YNb3C3 (P-6m2)

The formula and the starting structure were drawn at random, so another structure may well be more stable.

Structure relaxed by PBE in the program VASP. Relaxed separately: the machine-learned potential PET-OMAD-S.

Computing times, on virtual CPUs of a shared server
Method | k-points | One run
PBE (VASP) | 12×12×4 | 3.4 min on 1 CPU
PET-OMAD-S | n/a | under 1 s on 1 CPU
One run is the wall time to compute the 7-atom cell from scratch, at fixed geometry with those k-points, plus any analysis of its bands, orbitals and charges, which differs between methods.

The density of states is a broadened average over interpolated bands, and can be 20% or more from the value at the Fermi level itself. The formation energy's elemental references include diamond-cubic C.

The crystal is hexagonal (P-6m2). Its primitive cell in extended XYZ format, in Å:
7
Lattice="1.7379 -3.0101 0 1.7379 3.0101 0 0 0 10.9025" pbc="T T T"
C 1.738 1.003 0
C 1.738 -1.003 7.79
C 1.738 -1.003 3.112
Y 1.738 -1.003 5.451
Nb 1.738 1.003 8.541
Nb 1.738 1.003 2.362
Nb 0 0 0

Formation energy (eV/atom): PBE gives 0.097, PET-OMAD-S gives 0.098
Volume per atom (Å³): PBE gives 16.30, PET-OMAD-S gives 15.74
Density of states at E_F (states/eV per atom): PBE gives 0.75

It has no band gap in PBE, and the states at the Fermi level are mainly Nb d.

At 0 K, PET-OMAD-S finds it unstable against strain. In PBE it is unstable against its elements.